Relaxed structures from a DFT study of these cases:
- a full inhibitor layer of iodoethane (bound by EtI → C2H5* + I*) on bare Cu(111)
- an inhibitor layer of iodoethane (bound by EtI → C2H5* + I*) on bare Cu(111)

They can include metastable forms and reference structures, such as a clean host or a free molecule. Learned potentials proposed many of the starting structures, and made any amorphous part.

A slab (C6Cu108H15I3), relaxed in r2SCAN+rVV10 with the first 54 atoms held:
132
Lattice="13.0813 0 0 -6.5407 11.3288 0 0 0 22.5" pbc="T T F"
Cu 2.907 0 6
Cu 7.267 0 6
Cu 11.628 0 6
Cu 0.727 1.259 6
Cu 5.087 1.259 6
Cu 9.448 1.259 6
Cu -1.454 2.518 6
Cu 2.907 2.518 6
Cu 7.267 2.518 6
Cu 0.727 3.776 6
Cu 5.087 3.776 6
Cu 9.448 3.776 6
Cu -1.454 5.035 6
Cu 2.907 5.035 6
Cu 7.267 5.035 6
Cu -3.634 6.294 6
Cu 0.727 6.294 6
Cu 5.087 6.294 6
Cu -1.454 7.553 6
Cu 2.907 7.553 6
Cu 7.267 7.553 6
Cu -3.634 8.811 6
Cu 0.727 8.811 6
Cu 5.087 8.811 6
Cu -5.814 10.07 6
Cu -1.453 10.07 6
Cu 2.907 10.07 6
Cu 1.454 0 8.056
Cu 5.814 0 8.056
Cu 10.174 0 8.056
Cu -0.727 1.259 8.056
Cu 3.634 1.259 8.056
Cu 7.994 1.259 8.056
Cu 1.454 2.518 8.056
Cu 5.814 2.518 8.056
Cu 10.174 2.518 8.056
Cu -0.727 3.776 8.056
Cu 3.634 3.776 8.056
Cu 7.994 3.776 8.056
Cu -2.907 5.035 8.056
Cu 1.454 5.035 8.056
Cu 5.814 5.035 8.056
Cu -0.727 6.294 8.056
Cu 3.634 6.294 8.056
Cu 7.994 6.294 8.056
Cu -2.907 7.553 8.056
Cu 1.454 7.553 8.056
Cu 5.814 7.553 8.056
Cu -5.087 8.811 8.056
Cu -0.727 8.811 8.056
Cu 3.634 8.811 8.056
Cu -2.907 10.07 8.056
Cu 1.454 10.07 8.056
Cu 5.814 10.07 8.056
Cu 6.534 1.248 10.08
Cu 10.9 1.245 10.085
Cu 2.199 1.258 10.138
Cu -0.008 2.504 10.063
Cu 4.356 2.495 10.109
Cu 8.73 2.486 10.113
Cu 2.168 3.764 10.084
Cu 6.507 3.765 10.113
Cu 10.888 3.769 10.079
Cu -0.004 5.044 10.104
Cu 4.351 5.032 10.107
Cu 8.71 5.024 10.075
Cu -2.184 6.284 10.078
Cu 2.178 6.27 10.128
Cu 6.537 6.287 10.084
Cu 0.004 7.547 10.092
Cu 4.341 7.543 10.109
Cu 8.711 7.555 10.127
Cu -2.189 8.818 10.128
Cu 2.187 8.817 10.128
Cu 6.546 8.799 10.111
Cu 4.366 10.046 10.11
Cu -4.367 10.065 10.081
Cu 0.002 10.05 10.106
Cu -2.19 11.316 10.109
Cu 2.172 11.321 10.109
Cu 6.516 11.298 10.139
Cu 7.293 0.005 12.106
Cu 0.691 1.289 12.084
Cu 5.081 1.252 12.126
Cu -1.457 2.543 12.094
Cu 7.283 2.522 12.102
Cu 0.674 3.756 12.091
Cu 9.447 3.777 12.124
Cu -1.488 5.018 12.124
Cu 7.284 4.992 12.105
Cu 5.085 6.246 12.109
Cu 9.45 6.267 12.106
Cu -1.493 7.525 12.094
Cu 0.721 8.802 12.143
Cu 5.105 8.799 12.134
Cu 11.599 0.014 12.214
Cu 9.479 1.274 12.183
Cu 2.896 2.537 12.212
Cu 5.08 3.737 12.176
Cu 2.88 4.977 12.162
Cu 0.675 6.237 12.163
Cu 2.909 7.533 12.154
Cu 7.293 7.497 12.155
Cu -3.665 8.844 12.195
Cu -1.445 10.035 12.157
Cu -5.802 10.071 12.169
Cu 2.949 10.08 12.161
Cu -3.656 11.314 12.164
C 10.158 0.023 13.923
C 3.582 3.793 13.92
C -4.332 10.032 13.913
H 9.457 0.847 14.16
H 4.654 3.812 14.191
H 3.247 4.82 14.162
H -5.399 10.142 14.182
H 3.042 10.45 14.204
H -3.903 11.016 14.178
I 5.941 0.089 14.377
I 5.743 7.432 14.38
I 1.371 7.481 14.392
H 11.919 1.061 14.715
H 1.783 2.827 14.716
H -4.162 7.996 14.717
H -2.637 8.888 14.712
H 3.23 1.814 14.795
H 5.495 10.626 14.79
C 11.35 0.143 14.883
C 2.863 2.839 14.884
C -3.715 8.983 14.853
H 10.995 0.157 15.92
H 3.036 3.154 15.919
H -3.883 9.276 15.897
